Relaxed point defects in Ca2Ga2Se2S3 (P-3m1)

Each is one defect in a periodic cell, named by the atoms that it adds and removes. Nearby atoms may have rearranged, and its site needn't be the most stable one. Unless it was free, the lattice is the bulk crystal's, which may come from another functional.

Ga in place of one Se atom (Ca14Ga15S21Se13, charge -3), relaxed in r2SCAN+rVV10:
63
Lattice="7.8653 6.8116 0 -1.9663 10.2174 0 0 0 16.1385" pbc="T T T"
Ca 1.944 5.671 1.712
Ca 5.886 5.701 1.721
Ca -0.015 9.111 1.707
Ca 3.945 9.087 1.712
Ca 1.939 12.476 1.715
Ca 5.913 12.487 1.724
Ca -0.011 2.28 1.767
S 3.923 4.536 3.188
S 0.002 4.577 3.23
S 5.863 7.945 3.224
S 1.957 7.96 3.164
S 0.005 11.342 3.223
S 3.925 11.367 3.191
S 5.885 14.77 3.189
Ga 3.947 4.528 5.412
Ga 1.963 7.957 5.381
Ga 3.916 11.389 5.415
Ga 5.859 14.744 5.413
Ga 0.049 4.258 5.508
Ga 6.115 8.102 5.505
Ga -0.286 11.468 5.497
Se 5.864 5.641 6.409
Se 2.041 5.743 6.399
Se -0.021 8.989 6.385
Se 3.832 9.145 6.394
Se 1.954 12.486 6.383
Se 5.859 12.529 6.391
Ga -0.034 2.281 6.997
Se 0.006 4.591 9.647
Se 5.855 7.941 9.643
Se 0.037 11.334 9.649
Se 3.927 4.533 9.7
Se 1.945 7.95 9.686
Se 3.953 11.37 9.691
Se 5.886 14.795 9.695
Ga -0.009 2.277 10.585
Ga 1.949 5.695 10.741
Ga 5.863 5.694 10.742
Ga -0.009 9.096 10.744
Ga 3.91 9.091 10.733
Ga 1.97 12.48 10.741
Ga 5.907 12.526 10.735
S -0.005 2.275 12.806
S 1.973 5.68 12.931
S 5.895 5.673 12.934
S -0.004 9.075 12.935
S 3.918 9.094 12.926
S 1.969 12.494 12.934
S 5.892 12.494 12.929
Ca -0.004 4.527 14.458
Ca 3.932 4.543 14.496
Ca 1.964 7.948 14.491
Ca 5.907 7.962 14.455
Ca -0.024 11.365 14.459
Ca 3.929 11.36 14.494
Ca 5.891 14.759 14.495
S 1.951 3.405 16.11
S -0.005 6.812 16.113
S 3.933 6.82 16.115
S 7.852 6.83 16.109
S 1.956 10.223 16.108
S 5.904 10.22 16.11
S 3.927 13.628 16.133

Ga in place of one Se atom (Ca14Ga15S21Se13, charge +2, atomic moments summing to 0.6 μB), relaxed in r2SCAN+rVV10:
63
Lattice="7.8653 6.8116 0 -1.9663 10.2174 0 0 0 16.1385" pbc="T T T"
S 1.934 3.515 0.023
S -0.034 6.921 0.045
S 7.804 6.897 0.02
S 3.876 13.725 0.044
S 3.9 6.933 0.1
S 1.899 10.321 0.113
Ca -0.074 2.397 1.473
Ca 1.921 5.785 1.628
Ca -0.109 9.173 1.623
Ca 5.839 12.592 1.649
Ca 5.881 5.756 1.697
Ca 3.916 9.219 1.674
Ca 1.914 12.628 1.685
S -0.021 4.636 3.167
S 3.858 4.697 3.267
S 3.905 11.45 3.275
S 5.897 14.833 3.286
S 5.948 8.096 3.381
S -0.292 11.501 3.445
S 1.888 8.514 3.648
Ga -0.062 2.043 4.867
Ga 0.941 10.319 4.887
Ga 3.978 4.155 5.383
Ga 0.069 4.477 5.378
Ga 4.149 11.127 5.438
Ga 5.957 14.549 5.449
Ga 5.792 7.491 5.602
Ga 2.043 7.653 5.768
Se 2.033 12.053 6.345
Se 2.04 5.346 6.537
Se 6.016 12.301 6.518
Se 5.866 5.261 6.561
Se 0.003 8.836 6.622
Se 4.049 8.872 6.638
Se -0.017 4.597 9.723
Se 3.91 4.609 9.722
Se 1.948 8.011 9.718
Se 5.896 8.018 9.701
Se -0.03 11.423 9.685
Se 3.91 11.424 9.705
Se 5.878 14.826 9.707
Ga -0.02 2.334 10.771
Ga 1.932 5.747 10.771
Ga 5.872 5.757 10.754
Ga -0.034 9.163 10.755
Ga 3.91 9.157 10.752
Ga 1.924 12.556 10.751
Ga 5.868 12.562 10.754
S 5.862 5.764 12.938
S -0.033 9.165 12.94
S 3.876 9.185 12.937
S 1.914 12.593 12.935
S 5.84 12.57 12.936
S -0.04 2.36 12.953
S 1.938 5.788 12.953
Ca -0.043 4.65 14.433
Ca 5.839 8.039 14.433
Ca -0.036 11.44 14.448
Ca 5.853 14.84 14.447
Ca 3.9 4.646 14.464
Ca 1.929 8.054 14.481
Ca 3.865 11.458 14.46
S 5.828 10.32 16.135

Ga in place of one Ca atom (Ca13Ga15S21Se14, charge -1), loosely relaxed in r2SCAN+rVV10:
63
Lattice="7.8653 6.8116 0 -1.9663 10.2174 0 0 0 16.1385" pbc="T T T"
S 0.002 6.804 0.009
S 3.937 6.814 0.009
S 1.962 10.212 0.006
S 3.938 13.624 0.003
Ca 1.949 5.637 1.668
Ca 5.943 5.709 1.66
Ca -0.02 9.111 1.667
Ca 3.973 9.084 1.669
Ca 5.907 12.429 1.666
Ca 1.921 12.508 1.656
Ga -0.01 2.276 1.789
S 0.006 4.416 3.21
S 3.965 4.573 3.21
S 1.968 7.944 3.203
S 6.005 8.005 3.205
S -0.099 11.41 3.194
S 3.884 11.359 3.214
S 5.911 14.714 3.208
Ga 0.004 4.546 5.393
Ga 3.953 4.552 5.393
Ga 5.906 7.948 5.388
Ga 1.977 7.951 5.388
Ga -0.007 11.346 5.375
Ga 3.912 11.371 5.397
Ga 5.895 14.738 5.392
Se -0.017 9.051 6.442
Se 3.911 9.114 6.445
Se 1.941 12.517 6.448
Se -0.002 2.27 6.467
Se 2.006 5.699 6.45
Se 5.911 5.652 6.458
Se 5.86 12.494 6.457
Se 0.001 4.538 9.678
Se 3.939 4.552 9.692
Se 1.963 7.956 9.692
Se 5.902 7.954 9.67
Se 0.003 11.353 9.676
Se 3.934 11.356 9.687
Se 5.898 14.759 9.678
Ga -0.005 2.271 10.742
Ga 1.952 5.686 10.744
Ga 5.898 5.693 10.743
Ga -0.015 9.09 10.749
Ga 3.928 9.086 10.748
Ga 1.957 12.495 10.738
Ga 5.893 12.495 10.742
S 0.004 2.268 12.915
S 1.956 5.68 12.918
S 5.916 5.692 12.915
S 0.015 9.088 12.922
S 3.936 9.067 12.922
S 1.943 12.495 12.91
S 5.905 12.463 12.914
Ca 0.001 4.519 14.505
Ca 3.951 4.556 14.464
Ca 1.968 7.943 14.492
Ca 5.918 7.956 14.506
Ca -0.015 11.361 14.507
Ca 3.903 11.362 14.461
Ca 5.906 14.733 14.464
S 2.015 3.437 16.079
S 5.839 10.245 16.074
S 5.907 16.973 16.082

Ga in place of one Ca atom (Ca31Ga33S48Se32, charge +1), relaxed in r2SCAN+rVV10:
144
Lattice="15.7307 0 0 7.8653 13.6232 0 0 0 16.1385" pbc="T T T"
S 3.932 -0.001 0.007
S 7.866 0.001 0.002
S 5.88 3.399 0.013
S 9.851 3.398 0.013
S 7.865 6.808 0.014
S 11.81 6.794 0.013
S 15.728 6.808 0.007
S 19.648 6.794 0.013
S 9.827 10.234 0.013
S 13.761 10.214 0.002
S 17.7 10.212 0.002
S 21.635 10.232 0.013
S 19.666 13.619 0.007
S 15.732 0.187 0.169
S 13.93 3.307 0.17
S 17.529 3.307 0.172
Ca 3.936 2.26 1.683
Ca 7.866 2.26 1.684
Ca 11.796 2.257 1.683
Ga 15.734 2.272 1.705
Ca 5.9 5.675 1.685
Ca 9.829 5.674 1.685
Ca 13.769 5.68 1.683
Ca 17.688 5.682 1.684
Ca 7.866 9.076 1.685
Ca 11.805 9.084 1.684
Ca 15.73 9.09 1.666
Ca 19.657 9.083 1.684
Ca 9.843 12.489 1.683
Ca 13.774 12.481 1.665
Ca 17.69 12.48 1.666
Ca 21.622 12.486 1.683
S 1.794 1.234 3.089
S 13.941 1.232 3.088
S 15.729 4.338 3.089
S 5.884 1.121 3.225
S 9.848 1.12 3.224
S 3.924 4.536 3.211
S 7.865 4.531 3.228
S 11.804 4.533 3.211
S 5.893 7.949 3.228
S 9.84 7.948 3.228
S 13.784 7.937 3.225
S 17.678 7.939 3.225
S 7.869 11.358 3.211
S 11.803 11.371 3.224
S 15.732 11.35 3.228
S 19.662 11.371 3.224
Ga 1.924 1.153 5.307
Ga 13.807 1.152 5.305
Ga 15.729 4.486 5.308
Ga 5.903 1.119 5.403
Ga 9.827 1.118 5.403
Ga 3.938 4.538 5.388
Ga 7.864 4.531 5.405
Ga 11.79 4.536 5.388
Ga 5.895 7.942 5.405
Ga 9.834 7.941 5.405
Ga 13.769 7.949 5.403
Ga 17.688 7.95 5.403
Ga 7.865 11.338 5.387
Ga 11.809 11.348 5.403
Ga 15.73 11.346 5.405
Ga 19.652 11.347 5.403
Se 3.894 2.248 6.394
Se 11.837 2.246 6.393
Se 15.73 2.264 6.416
Se 13.797 5.645 6.394
Se 17.662 5.646 6.394
Se 9.827 12.524 6.394
Se 21.634 12.524 6.393
Se 7.865 2.261 6.46
Se 5.893 5.668 6.459
Se 9.836 5.667 6.459
Se 7.866 9.081 6.458
Se 11.801 9.079 6.459
Se 15.729 9.078 6.465
Se 19.659 9.079 6.46
Se 13.766 12.482 6.465
Se 17.695 12.481 6.465
Se 1.962 1.138 9.713
Se 5.89 1.145 9.702
Se 9.841 1.144 9.703
Se 13.77 1.136 9.712
Se 3.929 4.539 9.707
Se 7.865 4.548 9.709
Se 11.8 4.538 9.706
Se 15.73 4.535 9.712
Se 5.905 7.942 9.709
Se 9.826 7.943 9.709
Se 13.76 7.934 9.702
Se 17.7 7.933 9.703
Se 7.866 11.354 9.706
Se 11.785 11.356 9.702
Se 15.731 11.352 9.691
Se 19.677 11.354 9.701
Ga 7.866 2.275 10.75
Ga 11.795 9.082 10.749
Ga 15.73 9.08 10.742
Ga 19.666 9.08 10.749
Ga 13.763 12.491 10.741
Ga 17.701 12.489 10.741
Ga 3.926 2.275 10.765
Ga 11.806 2.274 10.764
Ga 15.73 2.271 10.772
Ga 5.896 5.674 10.767
Ga 9.835 5.675 10.767
Ga 13.763 5.668 10.764
Ga 17.696 5.668 10.765
Ga 7.865 9.085 10.767
Ga 9.825 12.493 10.764
Ga 21.638 12.491 10.764
S 3.919 2.274 12.95
S 7.866 2.27 12.929
S 11.812 2.273 12.949
S 5.88 5.662 12.948
S 9.849 5.663 12.948
S 13.763 5.659 12.949
S 17.694 5.657 12.95
S 7.863 9.099 12.948
S 11.792 9.079 12.928
S 15.728 9.076 12.92
S 19.664 9.075 12.929
S 9.817 12.494 12.949
S 13.761 12.487 12.92
S 17.699 12.485 12.919
S 21.642 12.492 12.949
S 15.73 2.267 12.954
Ca 1.965 1.133 14.49
Ca 5.901 1.129 14.467
Ca 9.832 1.127 14.467
Ca 13.766 1.132 14.491
Ca 3.92 4.531 14.497
Ca 7.865 4.536 14.479
Ca 11.81 4.53 14.497
Ca 15.728 4.538 14.49
Ca 5.897 7.943 14.48
Ca 9.832 7.945 14.479
Ca 13.764 7.947 14.467
Ca 17.692 7.946 14.467
Ca 15.73 11.35 14.461
Ca 19.659 11.349 14.467
Ca 7.865 11.364 14.497
Ca 11.802 11.352 14.467

One Ca vacancy (Ca31Ga32S48Se32, charge -2), relaxed in r2SCAN+rVV10:
143
Lattice="15.7307 0 0 7.8653 13.6232 0 0 0 16.1385" pbc="T T T"
S 5.908 3.397 0.018
S 9.831 3.396 0.019
S 3.936 6.814 0.019
S 7.871 6.806 0.006
S 11.804 6.813 0.018
S 15.734 6.814 0.015
S 5.898 10.211 0.019
S 9.842 10.211 0.018
S 13.771 10.215 0.012
S 17.698 10.215 0.013
S 11.807 13.616 0.014
S 15.734 13.615 0.012
S 19.661 13.615 0.015
Ca 3.818 2.273 1.694
Ca 7.869 2.269 1.684
Ca 11.919 2.271 1.694
Ca 13.822 5.567 1.693
Ca 17.647 5.569 1.694
Ca 5.896 5.667 1.672
Ca 9.846 5.666 1.671
Ca 7.871 9.087 1.671
Ca 11.8 9.077 1.684
Ca 15.734 9.059 1.688
Ca 19.671 9.077 1.684
Ca 13.751 12.493 1.688
Ca 17.717 12.493 1.688
Ca 9.771 12.583 1.694
Ca 21.698 12.583 1.694
S 1.826 1.215 3.207
S 5.875 1.154 3.212
S 9.863 1.154 3.212
S 13.909 1.214 3.207
S 15.735 4.375 3.207
S 7.871 4.547 3.225
S 3.962 4.553 3.237
S 11.78 4.55 3.238
S 5.913 7.939 3.225
S 9.828 7.937 3.225
S 13.763 7.907 3.212
S 17.707 7.91 3.212
S 7.87 11.32 3.238
S 15.734 11.349 3.218
S 11.768 11.362 3.212
S 19.701 11.362 3.212
Ga 1.946 1.141 5.337
Ga 13.789 1.142 5.337
Ga 15.733 4.506 5.338
Ga 5.88 1.145 5.39
Ga 9.856 1.144 5.39
Ga 3.924 4.529 5.412
Ga 7.869 4.539 5.403
Ga 11.812 4.527 5.412
Ga 5.907 7.937 5.403
Ga 9.83 7.937 5.403
Ga 13.763 7.912 5.389
Ga 17.704 7.912 5.389
Ga 15.732 11.345 5.398
Ga 7.867 11.359 5.412
Ga 11.775 11.355 5.39
Ga 19.692 11.355 5.39
Se 7.868 2.262 6.44
Se 11.803 9.077 6.439
Se 15.734 9.069 6.438
Se 19.665 9.077 6.439
Se 13.761 12.485 6.439
Se 17.705 12.484 6.438
Se 3.933 2.266 6.463
Se 11.802 2.265 6.464
Se 15.732 2.265 6.489
Se 5.905 5.672 6.459
Se 9.833 5.672 6.46
Se 13.767 5.667 6.463
Se 17.7 5.668 6.464
Se 7.869 9.073 6.459
Se 9.832 12.484 6.463
Se 21.634 12.483 6.464
Se 1.974 1.131 9.683
Se 5.906 1.128 9.696
Se 9.833 1.128 9.697
Se 13.765 1.131 9.682
Se 3.935 4.538 9.698
Se 7.871 4.534 9.7
Se 11.805 4.537 9.697
Se 15.735 4.544 9.682
Se 5.901 7.947 9.701
Se 9.842 7.946 9.7
Se 13.772 7.949 9.697
Se 17.7 7.949 9.696
Se 15.736 11.35 9.703
Se 19.663 11.35 9.696
Se 7.87 11.353 9.697
Se 11.808 11.351 9.694
Ga 15.735 2.27 10.742
Ga 3.932 2.263 10.756
Ga 7.87 2.262 10.757
Ga 11.808 2.262 10.757
Ga 5.901 5.672 10.753
Ga 9.842 5.672 10.753
Ga 13.778 5.674 10.757
Ga 17.693 5.674 10.757
Ga 7.872 9.086 10.753
Ga 11.809 9.085 10.757
Ga 15.736 9.079 10.759
Ga 19.664 9.084 10.758
Ga 9.84 12.495 10.756
Ga 13.768 12.487 10.758
Ga 17.703 12.486 10.759
Ga 21.632 12.495 10.757
S 3.923 2.251 12.926
S 7.869 2.257 12.934
S 11.812 2.25 12.927
S 15.732 2.267 12.909
S 5.917 5.679 12.927
S 9.821 5.68 12.927
S 13.785 5.67 12.927
S 17.68 5.669 12.927
S 7.87 9.061 12.927
S 11.809 9.082 12.934
S 15.734 9.077 12.937
S 19.661 9.08 12.935
S 9.842 12.503 12.926
S 13.768 12.483 12.936
S 17.701 12.482 12.937
S 21.625 12.501 12.927
Ca 5.888 1.138 14.494
Ca 9.849 1.137 14.495
Ca 1.93 1.154 14.545
Ca 13.805 1.153 14.544
Ca 3.938 4.538 14.477
Ca 7.87 4.527 14.493
Ca 11.799 4.537 14.477
Ca 15.733 4.493 14.545
Ca 5.897 7.946 14.494
Ca 9.844 7.946 14.494
Ca 13.768 7.927 14.496
Ca 17.7 7.927 14.495
Ca 7.87 11.347 14.477
Ca 15.734 11.348 14.488
Ca 11.788 11.357 14.494
Ca 19.68 11.356 14.496
S 2.034 3.441 16.072
S 13.702 3.439 16.072
S 7.868 13.544 16.072

One Ga vacancy (Ca32Ga31S48Se32, charge -3), relaxed in r2SCAN+rVV10:
143
Lattice="15.7307 0 0 7.8653 13.6232 0 0 0 16.1385" pbc="T T T"
S 3.929 0.002 -0.001
S 11.801 0.002 -0.001
S 1.986 3.417 0.021
S 5.903 3.407 0.002
S 9.831 3.408 0.001
S 13.746 3.418 0.021
S 3.935 6.812 0.002
S 7.866 6.812 0.002
S 11.797 6.813 0.001
S 15.731 6.807 -0.001
S 5.899 10.216 0.001
S 9.83 10.217 0.001
S 13.766 10.219 0.004
S 17.694 10.219 0.005
S 7.865 13.6 0.021
S 15.731 13.621 0.005
Ca 3.921 2.268 1.645
Ca 11.812 2.268 1.645
Ca 15.731 2.271 1.625
Ca 13.774 5.668 1.645
Ca 17.688 5.667 1.646
Ca 9.828 12.502 1.645
Ca 21.633 12.502 1.645
Ca 7.867 2.272 1.655
Ca 5.896 5.674 1.654
Ca 9.838 5.675 1.654
Ca 7.865 9.088 1.654
Ca 11.797 9.084 1.654
Ca 15.73 9.073 1.654
Ca 19.664 9.081 1.655
Ca 13.756 12.494 1.654
Ca 17.706 12.493 1.654
S 1.961 1.141 3.227
S 5.899 1.141 3.212
S 9.836 1.14 3.212
S 13.772 1.14 3.226
S 3.935 4.543 3.21
S 7.867 4.545 3.212
S 11.798 4.542 3.21
S 15.731 4.534 3.227
S 5.902 7.946 3.213
S 9.83 7.947 3.213
S 13.761 7.944 3.212
S 17.7 7.943 3.212
S 7.866 11.352 3.21
S 11.793 11.354 3.213
S 15.731 11.354 3.203
S 19.669 11.352 3.211
Ga 1.957 1.138 5.407
Ga 5.89 1.141 5.391
Ga 9.839 1.14 5.391
Ga 13.77 1.137 5.406
Ga 3.93 4.537 5.388
Ga 7.865 4.543 5.392
Ga 11.8 4.537 5.388
Ga 15.73 4.53 5.407
Ga 5.902 7.943 5.392
Ga 9.827 7.943 5.392
Ga 13.761 7.932 5.391
Ga 17.698 7.932 5.391
Ga 15.729 11.35 5.382
Ga 7.863 11.354 5.388
Ga 11.785 11.355 5.391
Ga 19.674 11.353 5.39
Se 7.865 2.273 6.441
Se 5.901 5.676 6.446
Se 9.829 5.676 6.447
Se 7.864 9.079 6.448
Se 11.794 9.079 6.441
Se 15.729 9.079 6.438
Se 19.665 9.078 6.44
Se 13.762 12.488 6.438
Se 17.697 12.486 6.438
Se 3.935 2.277 6.454
Se 11.794 2.277 6.453
Se 15.729 2.269 6.478
Se 13.756 5.673 6.456
Se 17.705 5.673 6.455
Se 9.824 12.481 6.456
Se 21.633 12.48 6.454
Se 2.076 1.08 9.588
Se 13.661 1.075 9.592
Se 15.738 4.659 9.587
Se 5.925 1.135 9.709
Se 9.809 1.134 9.708
Se 3.919 4.531 9.711
Se 7.871 4.535 9.728
Se 11.824 4.529 9.71
Se 5.897 7.952 9.728
Se 9.84 7.952 9.728
Se 13.757 7.965 9.709
Se 17.711 7.964 9.709
Se 11.811 11.336 9.708
Se 19.649 11.333 9.708
Se 7.865 11.38 9.708
Se 15.73 11.351 9.7
Ga 3.837 2.196 10.711
Ga 11.901 2.195 10.71
Ga 13.89 5.626 10.711
Ga 17.584 5.626 10.712
Ga 5.865 5.655 10.745
Ga 9.879 5.655 10.744
Ga 7.868 9.134 10.744
Ga 11.834 9.104 10.749
Ga 15.733 9.072 10.725
Ga 13.756 12.493 10.724
Ga 17.703 12.493 10.725
Ga 9.846 12.62 10.709
Ga 21.611 12.614 10.711
Ga 7.868 2.235 10.751
Ga 19.633 9.101 10.751
S 3.983 2.266 12.902
S 7.865 2.263 12.94
S 11.746 2.267 12.9
S 15.73 2.27 12.899
S 5.905 5.679 12.934
S 9.829 5.68 12.933
S 13.744 5.721 12.901
S 17.721 5.72 12.903
S 7.865 9.077 12.933
S 11.805 9.086 12.939
S 15.732 9.095 12.917
S 19.657 9.084 12.94
S 9.858 12.446 12.9
S 21.598 12.445 12.902
S 13.775 12.482 12.916
S 17.684 12.481 12.917
Ca 1.88 1.185 14.338
Ca 13.85 1.186 14.337
Ca 15.732 4.441 14.338
Ca 3.911 4.526 14.429
Ca 11.824 4.528 14.428
Ca 7.864 11.381 14.428
Ca 5.887 1.129 14.453
Ca 9.845 1.129 14.453
Ca 7.867 4.535 14.452
Ca 5.894 7.95 14.452
Ca 13.777 7.939 14.452
Ca 17.685 7.938 14.453
Ca 9.838 7.951 14.451
Ca 11.796 11.368 14.451
Ca 15.73 11.353 14.454
Ca 19.663 11.366 14.453
